Relaxed structures from a DFT study of an ordered monolayer of the phosphonic acid C11H25O4P (R-PO(OH)2 → RPO3H* + H*, R = 11-hydroxyundecyl, H* on a surface anion) on bare α-Al2O3(0001)

They can include metastable forms, forms that only their symmetry keeps from distorting, and reference structures, such as a clean host or a free molecule. Many lattices were held, and may come from another functional. Learned potentials proposed many of the starting structures, and made any amorphous part.

A free molecule (11 C, 25 H, 4 O and 1 P atoms), relaxed in rev-vdW-DF2:
41
pbc="F F F"
O -1.056 1.274 -6.966
P -0.075 -0.005 -7.102
O 0.727 -0.007 -8.344
O -1.052 -1.285 -6.952
C 0.784 0 -5.52
C -0.127 0.006 -4.284
C 0.669 0.004 -2.978
C -0.226 0.007 -1.739
C 0.555 0.004 -0.424
C -0.343 0.004 0.813
C 0.433 0 2.13
C -0.467 0.001 3.365
C 0.309 -0.004 4.683
C -0.6 -0.003 5.912
C 0.18 -0.006 7.214
O -0.763 -0.004 8.298
H -1.144 1.734 -7.822
H -1.169 -1.735 -7.811
H 1.439 -0.889 -5.524
H 1.442 0.886 -5.531
H -0.79 -0.875 -4.314
H -0.781 0.893 -4.317
H 1.336 0.886 -2.953
H 1.33 -0.883 -2.952
H -0.887 0.894 -1.769
H -0.894 -0.873 -1.769
H 1.221 0.886 -0.391
H 1.217 -0.882 -0.394
H -1.011 -0.878 0.779
H -1.006 0.891 0.783
H 1.096 -0.887 2.16
H 1.101 0.881 2.163
H -1.13 0.887 3.335
H -1.134 -0.881 3.332
H 0.976 0.879 4.714
H 0.97 -0.891 4.712
H -1.262 -0.886 5.895
H -1.257 0.885 5.897
H 0.828 -0.904 7.264
H 0.835 0.887 7.267
H -0.274 -0.009 9.14

A free molecule (11 C, 25 H, 4 O and 1 P atoms), relaxed in rev-vdW-DF2:
41
pbc="F F F"
O 1.236 -1.104 -7.022
P 0.247 0.175 -7.021
O 0.941 1.462 -7.246
O -0.876 -0.17 -8.13
C -0.663 -0.056 -5.487
C 0.209 0.132 -4.241
C -0.584 -0.044 -2.946
C 0.27 0.135 -1.691
C -0.513 -0.053 -0.393
C 0.341 0.125 0.862
C -0.441 -0.067 2.162
C 0.414 0.118 3.415
C -0.363 -0.076 4.717
C 0.498 0.116 5.967
C -0.285 -0.087 7.258
O 0.498 0.147 8.436
H 2.104 -0.875 -7.404
H -0.772 0.389 -8.923
H -1.491 0.673 -5.504
H -1.115 -1.062 -5.511
H 0.666 1.137 -4.265
H 1.042 -0.592 -4.264
H -1.421 0.678 -2.927
H -1.046 -1.05 -2.935
H 0.727 1.142 -1.701
H 1.112 -0.583 -1.717
H -1.355 0.664 -0.367
H -0.97 -1.061 -0.384
H 1.185 -0.589 0.835
H 0.795 1.134 0.855
H -1.287 0.644 2.188
H -0.89 -1.078 2.172
H 1.263 -0.591 3.387
H 0.862 1.13 3.406
H -1.212 0.633 4.745
H -0.809 -1.089 4.728
H 0.936 1.13 5.973
H 1.345 -0.595 5.942
H -0.729 -1.102 7.279
H -1.115 0.635 7.318
H 1.248 -0.476 8.434

A free molecule (11 C, 25 H, 4 O and 1 P atoms), relaxed in rev-vdW-DF2:
41
pbc="F F F"
O -0.964 -1.34 -6.951
P -0.09 0.015 -7.087
O 0.708 0.087 -8.33
O -1.165 1.215 -6.935
C 0.766 0.07 -5.507
C -0.135 0 -4.267
C 0.668 0.049 -2.966
C -0.214 -0.019 -1.72
C 0.575 0.026 -0.412
C -0.312 -0.04 0.832
C 0.471 0.003 2.144
C -0.421 -0.064 3.383
C 0.357 -0.022 4.699
C -0.544 -0.087 5.933
C 0.24 -0.039 7.238
O -0.591 -0.154 8.402
H -1.042 -1.791 -7.813
H -1.305 1.664 -7.79
H 1.485 -0.767 -5.522
H 1.356 1.003 -5.515
H -0.73 -0.929 -4.299
H -0.855 0.836 -4.289
H 1.392 -0.787 -2.95
H 1.27 0.977 -2.941
H -0.938 0.818 -1.74
H -0.818 -0.945 -1.751
H 1.18 0.952 -0.381
H 1.297 -0.811 -0.391
H -0.917 -0.966 0.799
H -1.034 0.797 0.81
H 1.077 0.928 2.178
H 1.193 -0.836 2.167
H -1.027 -0.988 3.348
H -1.141 0.776 3.359
H 1.075 -0.863 4.724
H 0.966 0.901 4.733
H -1.259 0.757 5.909
H -1.146 -1.012 5.915
H 0.85 0.886 7.283
H 0.935 -0.892 7.298
H -1.218 0.592 8.406

A free molecule (11 C, 25 H, 4 O and 1 P atoms), relaxed in rev-vdW-DF2:
41
pbc="F F F"
O 1.074 -1.194 -7.106
P 0.274 0.216 -7.035
O 1.109 1.421 -7.169
O -0.817 0.112 -8.222
C -0.646 0.037 -5.494
C 0.245 0.148 -4.251
C -0.555 0.028 -2.953
C 0.311 0.15 -1.7
C -0.484 0.017 -0.402
C 0.376 0.138 0.855
C -0.421 0 2.151
C 0.438 0.12 3.41
C -0.361 -0.023 4.705
C 0.498 0.098 5.964
C -0.314 -0.057 7.244
O 0.468 0.111 8.435
H 1.927 -1.092 -7.571
H -1.164 -0.789 -8.363
H -1.41 0.833 -5.5
H -1.181 -0.928 -5.512
H 1.018 -0.64 -4.281
H 0.779 1.113 -4.276
H -1.087 -0.942 -2.938
H -1.34 0.808 -2.934
H 1.101 -0.624 -1.726
H 0.836 1.123 -1.712
H -1.008 -0.957 -0.394
H -1.276 0.789 -0.379
H 1.17 -0.632 0.83
H 0.898 1.114 0.848
H -1.214 0.77 2.176
H -0.942 -0.976 2.156
H 0.958 1.096 3.407
H 1.233 -0.65 3.384
H -1.155 0.747 4.728
H -0.882 -0.999 4.705
H 1.293 -0.672 5.942
H 1.008 1.077 5.983
H -0.829 -1.038 7.25
H -1.091 0.722 7.299
H 1.16 -0.574 8.448

A slab (8 Al, 11 C, 25 H, 16 O and 1 P atoms), relaxed in rev-vdW-DF2 with the first 5 atoms held:
61
Lattice="4.4914 -1.5559 0 -0.8983 4.6676 0 0 0 42" pbc="T T F"
Al 0.001 0 1
O 2.917 -0.966 1.137
O 1.299 1.069 1.137
O 3.871 1.453 1.137
Al 0.899 2.593 2.002
Al 2.696 0.518 2.299
O -0.219 1.621 3.293
O 2.3 2.109 3.306
O 0.618 4.041 3.297
Al 0.008 0.004 4.179
Al 0.901 2.581 4.642
O 3.094 -1.07 5.509
O 1.08 0.942 5.497
O -0.615 3.208 5.504
Al 2.685 0.535 6.398
Al 3.525 3.036 6.787
O 2.436 1.916 7.638
O 1.558 -0.341 7.687
O 4.183 -0.102 7.767
H 0.833 3.404 7.99
H 3.648 -0.217 8.589
Al 1.52 1.203 9.039
O 0.971 2.735 9.842
O 0.408 0.111 10.038
O 2.962 0.885 10.148
P -0.304 3.32 10.482
H 1.22 1.615 12.344
C -0.044 3.361 12.263
H 1.642 -0.542 12.392
H 3.531 2.209 12.73
H 4.058 -0.234 12.891
C 0.392 2.057 12.925
C 0.837 2.302 14.369
H 1.637 3.068 14.365
H 2.17 0.609 14.519
H 0.001 2.747 14.943
C 1.349 1.068 15.103
H 0.549 0.305 15.155
H 2.639 2.162 16.446
C 1.848 1.389 16.511
H 3.205 -0.283 16.681
H 1.029 1.85 17.095
C 2.393 0.184 17.269
H 0.703 4.083 17.354
H 3.703 1.306 18.573
C 2.912 0.537 18.662
H 4.278 -1.125 18.848
H 2.101 1.009 19.248
C 3.463 -0.658 19.433
H 1.778 3.236 19.521
H 0.252 2.055 20.736
C 3.979 -0.296 20.824
H 0.022 4.311 20.993
H 3.155 0.135 21.422
C 0.084 0.073 21.574
H 2.917 2.388 21.67
H 1.301 1.297 22.886
C 0.596 0.45 22.958
H 4.243 -0.786 23.601
O 0.443 4.058 23.588
H -0.176 3.339 23.816

A slab (8 Al, 11 C, 25 H, 16 O and 1 P atoms), relaxed in rev-vdW-DF2 with the first 5 atoms held:
61
Lattice="4.4914 -1.5559 0 -0.8983 4.6676 0 0 0 42" pbc="T T F"
Al 0.001 0 1
O 2.917 -0.966 1.137
O 1.299 1.069 1.137
O 3.871 1.453 1.137
Al 0.899 2.593 2.002
Al 2.696 0.517 2.301
O -0.219 1.621 3.292
O 2.3 2.11 3.307
O 0.619 4.042 3.297
Al 0.007 0.004 4.18
Al 0.901 2.582 4.643
O 3.095 -1.068 5.511
O 1.079 0.941 5.494
O -0.614 3.209 5.502
Al 2.681 0.538 6.391
Al 3.525 3.035 6.793
O 2.433 1.911 7.624
O 1.561 -0.349 7.689
O 4.206 -0.112 7.786
H 0.854 3.395 7.978
H 3.653 -0.162 8.606
Al 1.522 1.191 9.035
O 1.017 2.732 9.845
O 0.469 0.103 10.126
O 3.009 0.867 10.057
P -0.274 3.285 10.484
C -0.124 3.078 12.263
H 1.972 3.595 12.299
H -0.038 1.985 12.402
H 3.416 1.831 12.731
H 1.807 0.211 12.879
C 1.068 3.785 12.905
H 1.434 2.213 14.336
C 1.282 3.31 14.343
H 4.279 -0.86 14.482
H 0.357 3.477 14.928
C 3.352 -0.704 15.066
H 3.2 0.392 15.104
H 2.798 2.326 16.432
C 2.648 3.422 16.481
H 1.153 0.797 16.653
H 1.717 3.57 17.061
C 0.221 0.94 17.234
H 0.069 2.035 17.296
C 0.406 0.371 18.639
H -0.34 3.944 18.573
H 2.501 0.861 18.828
H 3.963 -1.047 19.217
C 1.567 0.993 19.406
H 1.412 2.087 19.48
H 1.009 3.986 20.732
C 1.748 0.411 20.807
H 3.845 0.926 20.998
H 0.815 0.54 21.385
C 2.907 1.042 21.571
H 2.732 2.127 21.678
H 3.314 -0.644 22.869
C 3.099 0.439 22.948
H 2.173 0.55 23.546
O -0.289 2.679 23.586
H -0.02 2.158 24.364

A slab (8 Al, 11 C, 25 H, 16 O and 1 P atoms), relaxed in rev-vdW-DF2 with the first 5 atoms held:
61
Lattice="4.4914 -1.5559 0 -0.8983 4.6676 0 0 0 42" pbc="T T F"
Al 0.001 0 1
O 2.917 -0.966 1.137
O 1.299 1.069 1.137
O 3.871 1.453 1.137
Al 0.899 2.593 2.002
Al 2.694 0.519 2.301
O -0.22 1.625 3.307
O 2.296 2.113 3.295
O 0.615 4.043 3.292
Al -0.895 4.663 4.175
Al 0.89 2.591 4.648
O 1.132 0.952 5.496
O 3.857 1.705 5.505
O 2.187 3.596 5.504
Al 2.725 0.521 6.427
Al 4.45 -1.492 6.765
O 4.106 0.061 7.595
O 1.492 -0.479 7.729
O 2.352 2.002 7.702
H 1.514 0.106 8.547
H 2.894 1.687 8.505
Al 0.709 2.5 8.781
O 0.832 0.954 9.839
O 3.777 1.633 9.815
O 1.94 3.341 9.995
P 3.392 3.037 10.371
C -0.873 4.542 12.155
H 0.545 1.959 12.296
H 0.139 4.117 12.284
H 2.902 2.258 12.573
H 3.39 0.046 12.83
C -0.061 1.228 12.86
H 1.463 0.726 14.3
C 0.437 1.142 14.304
H 1.045 3.208 14.467
H 4.314 -1.141 14.869
C 0.453 2.474 15.047
H 3.917 1.329 15.095
H 2.053 1.945 16.4
C 1.03 2.363 16.458
H 2.558 -0.245 16.628
H 0.44 1.63 17.04
C 1.076 3.686 17.214
H 0.053 4.103 17.287
H 2.699 3.144 18.539
C 1.676 3.562 18.614
H 3.208 0.951 18.788
H 1.094 2.824 19.199
C 2.628 0.214 19.376
H 1.605 0.631 19.453
H 4.252 -0.328 20.701
C 3.231 0.092 20.775
H -0.63 3.715 20.927
H 2.649 -0.635 21.369
C 3.282 1.425 21.514
H 2.261 1.833 21.611
H 0.44 2.488 22.831
C 3.895 1.312 22.896
H 3.317 0.597 23.513
O -0.612 4.185 23.496
H -0.058 4.16 24.296

A slab (24 Al, 22 C, 50 H, 44 O and 2 P atoms), relaxed in rev-vdW-DF2 with the first 15 atoms held:
142
Lattice="1.7966 12.4468 0 -4.4914 1.5559 0 0 0 42" pbc="T T F"
Al -4.49 1.556 1
Al -0.897 4.668 1
Al -1.796 9.335 1
O -1.574 0.59 1.137
O -3.192 2.625 1.137
O -0.621 3.009 1.137
O -2.472 5.258 1.137
O 0.401 5.737 1.137
O -1.519 7.677 1.137
O 1.121 8.369 1.137
O -0.498 10.404 1.137
O -2.417 12.344 1.137
Al -3.592 4.149 2.002
Al 0.001 7.261 2.002
Al -0.897 11.929 2.002
Al -1.795 2.074 2.303
Al -2.693 6.743 2.297
Al 0.9 9.854 2.299
O -0.217 1.626 3.298
O -2.194 3.67 3.307
O -3.872 5.605 3.308
O -1.111 6.284 3.294
O -3.092 8.325 3.293
O -0.284 8.712 3.292
O -2.01 10.962 3.298
O 0.503 11.452 3.296
O -1.18 13.383 3.313
Al -0.01 0.01 4.185
Al -0.899 4.67 4.19
Al -1.797 9.33 4.181
Al -3.576 4.16 4.641
Al -0.001 7.253 4.623
Al -0.894 11.934 4.645
O -3.382 2.517 5.508
O -0.611 3.209 5.502
O -2.261 5.176 5.517
O 0.195 5.633 5.53
O -1.507 7.875 5.496
O -3.166 9.797 5.451
O -0.668 10.305 5.497
O -2.442 12.554 5.517
O 0.425 12.915 5.528
Al -1.806 2.083 6.441
Al -2.718 6.781 6.437
Al 0.891 9.781 6.374
Al -0.851 4.621 6.802
Al -1.751 9.338 6.807
Al -2.627 13.958 6.79
O -2.022 3.569 7.644
O -2.898 8.228 7.635
O -0.207 8.926 7.614
O -2.23 10.922 7.611
H -1.472 11.546 7.644
O -2.907 1.095 7.669
O -0.417 1.513 7.728
O -3.79 5.761 7.674
O -1.194 6.237 7.804
O 0.611 11.497 7.89
Al -3.558 4.127 8.265
Al 0.179 7.392 8.342
H -1.814 6.148 8.561
H 1.024 10.905 8.561
Al -1.661 0.736 8.915
O -3.605 3.836 10.018
O 0.059 7.315 10.077
O 1.374 12.533 10.1
O -2.412 1.603 10.326
P -3.69 2.402 10.647
O -2.508 10.363 10.871
H -1.644 9.865 11.159
P 0.606 8.157 11.288
O -0.387 9.196 11.731
H -2.782 7.777 12.063
H -0.79 5.714 12.305
C -3.846 2.672 12.428
H 0.392 12.821 12.385
H -3.892 3.769 12.53
C -3.491 8.476 12.543
H -2.906 2.344 12.903
H -2.65 12.382 12.925
C -0.572 0.456 13.104
C -0.194 6.161 13.123
H -2.925 8.985 13.342
H -3.586 5.9 13.529
H -0.86 6.865 13.653
H -0.469 10.699 13.706
C 1.519 11.534 13.713
H -0.918 1.126 13.91
H -1.529 3.861 13.963
C 0.265 5.059 14.081
C 0.304 10.965 14.447
H -2.123 13.186 14.42
C -0.886 4.308 14.746
H 1.171 8.997 14.672
H -3.578 7.059 14.861
H -1.27 8.744 15.143
H -0.131 11.747 15.102
H 0.23 2.499 15.171
H -1.529 5.027 15.291
C 0.641 9.741 15.296
H -2.261 2.078 15.571
C -0.424 3.213 15.708
C -0.58 9.086 15.94
H 1.36 10.032 16.089
H 0.34 7.155 16.262
C -1.582 2.459 16.361
H 0.213 3.663 16.494
H -1.143 9.844 16.52
H -0.562 0.57 16.635
H -2.113 6.872 16.721
C -0.221 7.91 16.847
H -2.191 3.166 16.957
H -1.229 12.684 17.093
C -1.145 1.289 17.244
C -1.428 7.245 17.508
H 0.481 8.255 17.631
H -0.437 5.355 17.857
C -0.535 13.018 17.889
H -0.453 1.645 18.032
H -2.003 7.993 18.085
H 0.463 11.111 18.123
H -2.923 5.028 18.216
C -1.042 6.085 18.427
H -2.899 1.288 18.513
H -1.999 10.733 18.494
C -0.133 11.812 18.739
C -2.258 5.377 19.028
H -0.385 6.46 19.236
H -1.277 3.462 19.299
C -1.343 11.072 19.317
H -2.84 6.098 19.634
H -0.346 9.162 19.564
H 0.533 12.147 19.557
C -1.884 4.174 19.883
H -1.942 11.772 19.932
C -0.959 9.861 20.156
O -3.027 3.415 20.321
O -2.093 9.087 20.59
H -3.629 4.018 20.797
H -1.277 4.498 20.754
H -0.352 10.181 21.029
H -2.699 9.68 21.073

A slab (24 Al, 22 C, 50 H, 44 O and 2 P atoms), relaxed in rev-vdW-DF2 with the first 15 atoms held:
142
Lattice="1.7966 12.4468 0 -4.4914 1.5559 0 0 0 42" pbc="T T F"
Al -4.49 1.556 1
Al -0.897 4.668 1
Al -1.796 9.335 1
O -1.574 0.59 1.137
O -3.192 2.625 1.137
O -0.621 3.009 1.137
O -2.472 5.258 1.137
O 0.401 5.737 1.137
O -1.519 7.677 1.137
O 1.121 8.369 1.137
O -0.498 10.404 1.137
O -2.417 12.344 1.137
Al -3.592 4.149 2.002
Al 0.001 7.261 2.002
Al -0.897 11.929 2.002
Al -1.799 2.075 2.294
Al -2.692 6.746 2.302
Al 0.9 9.85 2.308
O -0.227 1.626 3.289
O -2.196 3.665 3.292
O -3.883 5.6 3.29
O -1.109 6.289 3.297
O -3.083 8.337 3.31
O -0.271 8.713 3.303
O -2.011 10.953 3.312
O 0.493 11.448 3.294
O -1.183 13.38 3.3
Al -0.904 4.669 4.174
Al -1.773 9.337 4.222
Al 1.783 12.443 4.153
Al -3.606 4.159 4.62
Al 0.027 7.258 4.638
Al -0.913 11.92 4.664
O -1.39 0.495 5.515
O -3.41 2.529 5.47
O -0.621 3.22 5.517
O -2.299 5.154 5.466
O 0.238 5.59 5.505
O -1.491 7.911 5.484
O -3.171 9.805 5.541
O -0.674 10.3 5.538
O -2.461 12.552 5.495
Al -1.852 2.107 6.42
Al -2.627 6.782 6.367
Al 0.89 9.802 6.489
Al -4.478 1.552 6.708
Al -0.938 4.64 6.771
Al -1.8 9.38 6.901
O -2.959 1.14 7.577
O -2.052 3.533 7.627
O -1.318 6.202 7.553
O -0.353 1.584 7.713
O -2.981 8.177 7.695
O -0.268 8.887 7.729
O -2.155 10.954 7.737
O 0.579 11.37 7.709
O 0.562 4.11 7.849
Al -0.065 7.225 8.203
H -0.99 1.4 8.451
H -3.609 6.365 8.461
H 1.056 10.99 8.503
Al -1.041 12.127 8.536
Al -3.357 4.016 8.648
O -2.324 12.665 9.835
O -2.512 5.183 9.926
O 0.22 12.679 9.874
O -3.747 2.833 10.026
O -0.3 6.638 9.968
P 1.676 12.479 10.373
P -1.599 6.132 10.682
H -3.218 7.688 10.655
O -2.41 7.408 11.172
H -0.45 4.447 11.817
H -0.197 11.264 12.133
C -1.056 5.301 12.177
H -2.867 11.069 12.163
C 1.649 12.417 12.167
H -3.055 4.475 12.388
H -0.433 0.993 12.47
H -3.6 1.37 12.506
H -0.375 5.957 12.744
C 0.691 11.385 12.781
C -2.221 4.791 13.04
C 1.305 10.019 13.093
H -1.522 2.773 13.208
H -0.524 8.859 13.217
H -2.602 5.613 13.673
H -2.273 11.725 13.701
H 0.312 11.799 13.734
H -3.213 8.755 13.767
C -1.8 3.597 13.897
C 0.317 9.152 13.876
H -3.85 3.04 14.321
H -0.883 3.839 14.466
C 0.912 7.907 14.537
H -2.346 1.028 14.613
H -0.133 9.776 14.675
C -2.884 3.099 14.854
H -1.02 6.988 14.87
H -2.689 9.75 15.13
C -2.552 1.73 15.445
H 0.661 5.204 15.407
C -0.109 7.229 15.452
H -3.032 3.835 15.666
H 1.702 11.944 15.734
H -1.609 1.793 16.021
H -1.227 11.528 16.083
C 0.379 5.967 16.161
H -0.437 7.965 16.214
C -1.855 13.587 16.324
H -1.63 5.274 16.53
H -3.187 7.741 16.727
H -0.069 3.327 16.939
C -1.488 12.224 16.907
C -0.687 5.392 17.097
H 0.994 9.891 17.126
H -3.874 1.833 17.157
H -0.578 12.325 17.526
H -1.843 9.589 17.631
C -0.318 4.054 17.736
C -2.6 11.612 17.755
H -0.905 6.122 17.899
H -2.37 3.404 17.992
H 0.595 4.171 18.35
H -0.847 1.42 18.362
C -2.187 10.296 18.413
H -2.895 12.335 18.539
C -1.45 3.489 18.598
H 0.3 7.926 18.563
H -2.561 7.618 19.056
H -1.316 10.48 19.069
C -1.123 2.117 19.171
C -3.315 9.647 19.216
H -1.666 4.196 19.422
O -2.242 1.493 19.827
C -2.909 8.317 19.835
H -0.254 2.183 19.856
H 0.848 8.784 20.016
O 0.496 6.079 20.488
H -2.065 8.467 20.539
H -2.525 2.07 20.56
H 0.135 6.669 21.175

A slab (24 Al, 22 C, 50 H, 44 O and 2 P atoms), relaxed in rev-vdW-DF2 with the first 15 atoms held:
142
Lattice="1.7966 12.4468 0 -4.4914 1.5559 0 0 0 42" pbc="T T F"
Al -4.49 1.556 1
Al -0.897 4.668 1
Al -1.796 9.335 1
O -1.574 0.59 1.137
O -3.192 2.625 1.137
O -0.621 3.009 1.137
O -2.472 5.258 1.137
O 0.401 5.737 1.137
O -1.519 7.677 1.137
O 1.121 8.369 1.137
O -0.498 10.404 1.137
O -2.417 12.344 1.137
Al -3.592 4.149 2.002
Al 0.001 7.261 2.002
Al -0.897 11.929 2.002
Al -1.795 2.079 2.296
Al -2.693 6.74 2.305
Al 0.898 9.852 2.297
O -0.218 1.627 3.287
O -2.19 3.677 3.304
O -3.867 5.608 3.305
O -1.11 6.289 3.304
O -3.098 8.331 3.305
O -0.283 8.716 3.303
O -2.012 10.96 3.299
O 0.504 11.438 3.293
O -1.186 13.371 3.293
Al -0.005 0.009 4.148
Al -0.891 4.677 4.204
Al -1.801 9.327 4.184
Al -3.563 4.163 4.642
Al -0.915 11.917 4.63
Al 0.001 7.256 4.656
O -3.355 2.479 5.454
O -0.605 3.238 5.469
O 0.184 5.623 5.549
O -1.526 7.868 5.501
O -3.152 9.832 5.477
O -0.695 10.31 5.518
O 0.4 12.902 5.467
O -2.275 5.174 5.55
O -2.427 12.54 5.552
Al -1.746 2.086 6.375
Al 0.863 9.816 6.407
Al -2.744 6.772 6.477
Al 1.78 12.448 6.714
Al -1.767 9.286 6.792
Al -0.863 4.619 6.852
O -0.393 1.533 7.507
O -2.048 3.52 7.637
O -2.991 8.235 7.61
O -0.198 8.893 7.584
O -2.928 1.078 7.695
O -3.808 5.708 7.759
O -2.135 10.951 7.773
O 0.62 11.372 7.763
O -1.187 6.209 7.867
Al -3.625 4.01 8.252
H -2.686 1.749 8.384
H -2.661 10.592 8.547
H 1.188 11.09 8.539
H -1.878 6.177 8.567
Al 0.133 7.447 8.553
Al -0.853 11.97 8.923
O -3.616 3.059 9.833
O -3.11 9.511 9.847
O -1.141 7.861 9.895
O -2.237 12.894 9.882
O -0.799 10.451 10.004
O 0.333 12.927 9.983
P 0.012 0.307 10.365
P -1.673 9.229 10.37
H -2.246 2.536 12.102
C -4.334 1.969 12.152
C -1.786 9.141 12.182
H -0.306 1.382 12.402
H -1.716 8.074 12.455
H -2.792 9.489 12.47
H 0.282 9.738 12.469
H 1.315 12.072 12.585
H -2.536 0.885 12.67
C -2.916 1.918 12.726
H -0.889 11.032 12.706
C -0.711 9.958 12.903
C -2.893 2.432 14.169
H -0.808 3.003 14.203
H -3.288 3.463 14.177
C -0.681 9.701 14.409
H -0.449 8.633 14.592
H 1.33 10.456 14.642
H -3.592 1.833 14.784
C -1.52 2.434 14.833
H -1.687 9.874 14.84
H -1.128 1.402 14.886
H 0.065 11.641 14.998
C 0.341 10.576 15.131
C -1.546 3.044 16.235
H -1.94 4.075 16.173
H -3.961 5.196 16.324
C 0.483 10.273 16.621
H 0.775 9.213 16.753
H -2.008 12.63 16.786
H -2.267 2.481 16.861
C -0.191 3.065 16.936
H 0.209 2.036 16.988
H -0.499 10.386 17.121
H 1.207 12.231 17.186
C 1.51 11.172 17.308
C -0.245 3.653 18.346
H -0.632 4.687 18.303
H -2.671 5.833 18.516
C -2.783 12.43 18.794
H -0.978 3.078 18.945
H -2.486 11.372 18.922
H -0.775 13.221 18.888
H -2.976 4.172 19.024
C -3.39 5.196 19.066
H -3.831 1.949 19.284
H 0.744 10.989 19.326
C -1.734 13.339 19.431
C -3.46 5.639 20.528
H 0.651 5.116 20.6
H -1.401 6.256 20.854
C -1.498 13.09 20.921
H -1.275 1.416 20.95
H 0.282 3.456 21.05
H -1.689 4.527 21.051
H -1.198 12.038 21.08
H -2.518 2.631 21.274
C -2.123 5.521 21.254
C -2.231 1.586 21.485
H -2.449 13.224 21.473
C -2.221 5.691 22.768
C -1.996 1.44 22.982
H -2.496 6.725 23.034
H -0.149 2.152 23.103
H -3.033 5.046 23.167
H 0.105 12.853 23.235
O -0.991 5.394 23.432
H -2.916 1.655 23.549
O -1.021 2.379 23.479
H -0.933 4.418 23.508

A slab (24 Al, 22 C, 50 H, 44 O and 2 P atoms), relaxed in rev-vdW-DF2 with the first 15 atoms held:
142
Lattice="1.7966 12.4468 0 -4.4914 1.5559 0 0 0 42" pbc="T T F"
Al -4.49 1.556 1
Al -0.897 4.668 1
Al -1.796 9.335 1
O -1.574 0.59 1.137
O -3.192 2.625 1.137
O -0.621 3.009 1.137
O -2.472 5.258 1.137
O 0.401 5.737 1.137
O -1.519 7.677 1.137
O 1.121 8.369 1.137
O -0.498 10.404 1.137
O -2.417 12.344 1.137
Al -3.592 4.149 2.002
Al 0.001 7.261 2.002
Al -0.897 11.929 2.002
Al -1.796 2.08 2.296
Al -2.693 6.738 2.313
Al 0.899 9.852 2.293
O -0.219 1.635 3.288
O -2.185 3.673 3.306
O -3.871 5.602 3.308
O -1.106 6.286 3.32
O -3.093 8.334 3.32
O -0.273 8.716 3.316
O -2.016 10.946 3.284
O 0.493 11.44 3.283
O -1.193 13.381 3.273
Al -0.013 0.014 4.153
Al -0.888 4.66 4.213
Al -1.796 9.334 4.2
Al -3.585 4.145 4.647
Al -0.91 11.948 4.599
Al 0.012 7.243 4.66
O -2.439 12.516 5.448
O 0.408 12.91 5.443
O -3.36 2.487 5.457
O -0.6 3.231 5.549
O -2.296 5.157 5.534
O -1.503 7.91 5.505
O -3.165 9.845 5.545
O -0.76 10.334 5.515
O 0.241 5.6 5.556
Al 0.794 9.891 6.31
Al -1.797 2.044 6.471
Al -2.628 6.776 6.478
Al -2.658 13.938 6.715
Al -0.942 4.644 6.833
Al -1.775 9.338 6.881
O -2.959 1.087 7.613
O -0.435 1.446 7.566
O -0.166 8.896 7.615
O 0.745 11.235 7.597
O -2.058 3.526 7.693
O -1.277 6.195 7.669
O -2.935 8.217 7.679
O 0.592 4.11 7.914
O -1.91 10.863 8.133
Al -0.009 7.266 8.227
Al -3.64 3.879 8.28
Al -0.549 12.101 8.353
H -2.79 11.132 8.484
H -3.759 6.157 8.793
O -3.949 3.218 9.985
O -0.031 7.303 10.012
O 0.132 12.601 9.982
O -3.569 6.499 10.43
H -2.526 2.694 10.477
P -0.805 1.237 10.662
O -1.613 2.554 10.886
P 0.178 6.14 11.01
H -2.07 6.043 11.083
O -1.245 5.755 11.603
H -2.379 8.625 11.905
H -2.538 13.635 12.081
C -0.343 0.6 12.28
H 0.108 8.723 12.302
C -3.35 8.37 12.372
H -3.087 3.428 12.522
H 0.509 12.809 12.804
H -0.585 3.361 13.042
C -3.93 3.065 13.131
H -3.143 7.563 13.094
C 0.545 8.047 13.06
H -2.112 10.733 13.158
H -0.286 7.738 13.721
C -0.111 2.711 13.798
H -3.478 2.436 13.918
H -2.787 5.423 13.886
C -2.887 10.364 13.86
H 0.482 10.656 13.997
H -0.921 2.367 14.474
H -2.365 9.666 14.542
C -3.565 5.066 14.589
H -1.621 12.708 14.633
H -0.202 5.363 14.694
C 1.052 9.981 14.665
H -3.04 4.391 15.293
H -2.3 7.407 15.332
C 0.363 4.695 15.372
H 0.321 9.607 15.409
C -2.345 12.328 15.382
H 1.049 12.632 15.571
H -1.765 11.643 16.031
H -0.373 4.332 16.118
C -3.026 7.036 16.084
H -2.832 2.193 16.196
C 1.622 11.938 16.218
H 0.38 7.346 16.28
H -2.45 6.345 16.731
H -1.701 9.363 16.835
C -3.562 1.817 16.942
C -3.527 8.212 16.92
H 0.893 11.556 16.961
H -0.155 2.126 17.118
H -2.992 1.131 17.596
C -2.398 8.981 17.607
H -2.224 4.093 17.713
H 0.249 6.285 17.682
C -4.08 2.991 17.773
H 1.003 9.278 17.847
H -1.803 8.289 18.233
H -1.044 11.29 18.306
H -0.313 1.07 18.526
C -2.957 3.756 18.474
C -2.879 10.149 18.467
H 0.425 4.054 18.599
H -1.624 6.085 19.009
H -2.415 3.066 19.147
C -1.723 10.927 19.1
C -3.455 4.968 19.264
H 0.936 8.219 19.261
H -2.823 12.784 19.296
H -1.129 10.249 19.743
C -2.314 5.801 19.833
C -2.188 12.128 19.914
H -3.425 7.421 19.99
H 0.374 3.087 20.087
O -1.104 12.965 20.352
O -2.754 6.971 20.538
H -1.731 5.219 20.566
H -2.798 11.792 20.778
H -0.545 12.455 20.967
